Relaxed structures: Sr3PbTe4

In Sr3PbTe4, every Te atom was replaced by S or Se. Each began in the structure of Sr3PbTe4, and the atoms and the lattice relaxed within its symmetry.

Sr3PbTe4 (P4/mmm), relaxed in LDA (GPAW):
{"group": "P4/mmm", "cell": {"a": 4.587, "c": 13.021}, "sites": [["Pb", "1b", 0, 0, 0.5], ["Sr", "1a", 0, 0, 0], ["Sr", "2h", 0.5, 0.5, 0.2515], ["Te", "1c", 0.5, 0.5, 0], ["Te", "1d", 0.5, 0.5, 0.5], ["Te", "2g", 0, 0, 0.2524]]}

Sr3PbTe4 (P4/mmm), relaxed in TM (VASP):
{"group": "P4/mmm", "cell": {"a": 4.669, "c": 13.245}, "sites": [["Pb", "1b", 0, 0, 0.5], ["Sr", "1a", 0, 0, 0], ["Sr", "2h", 0.5, 0.5, 0.2516], ["Te", "1c", 0.5, 0.5, 0], ["Te", "1d", 0.5, 0.5, 0.5], ["Te", "2g", 0, 0, 0.2526]]}

Sr3PbS4 (P4/mmm), relaxed in r2SCAN (our DFT code):
{"group": "P4/mmm", "cell": {"a": 4.26, "c": 12.068}, "sites": [["Pb", "1b", 0, 0, 0.5], ["S", "1c", 0.5, 0.5, 0], ["S", "1d", 0.5, 0.5, 0.5], ["S", "2g", 0, 0, 0.2501], ["Sr", "1a", 0, 0, 0], ["Sr", "2h", 0.5, 0.5, 0.2522]]}

Sr3PbSe4 (P4/mmm), relaxed in PBEsol (our DFT code):
{"group": "P4/mmm", "cell": {"a": 4.363, "c": 12.372}, "sites": [["Pb", "1b", 0, 0, 0.5], ["Se", "1c", 0.5, 0.5, 0], ["Se", "1d", 0.5, 0.5, 0.5], ["Se", "2g", 0, 0, 0.2507], ["Sr", "1a", 0, 0, 0], ["Sr", "2h", 0.5, 0.5, 0.2521]]}

Sr3PbSe4 (P4/mmm), relaxed in LDA (GPAW):
{"group": "P4/mmm", "cell": {"a": 4.317, "c": 12.242}, "sites": [["Pb", "1b", 0, 0, 0.5], ["Se", "1c", 0.5, 0.5, 0], ["Se", "1d", 0.5, 0.5, 0.5], ["Se", "2g", 0, 0, 0.2507], ["Sr", "1a", 0, 0, 0], ["Sr", "2h", 0.5, 0.5, 0.252]]}

Sr3PbSe4 (P4/mmm), relaxed in TM (VASP):
{"group": "P4/mmm", "cell": {"a": 4.392, "c": 12.449}, "sites": [["Pb", "1b", 0, 0, 0.5], ["Se", "1c", 0.5, 0.5, 0], ["Se", "1d", 0.5, 0.5, 0.5], ["Se", "2g", 0, 0, 0.2509], ["Sr", "1a", 0, 0, 0], ["Sr", "2h", 0.5, 0.5, 0.2521]]}
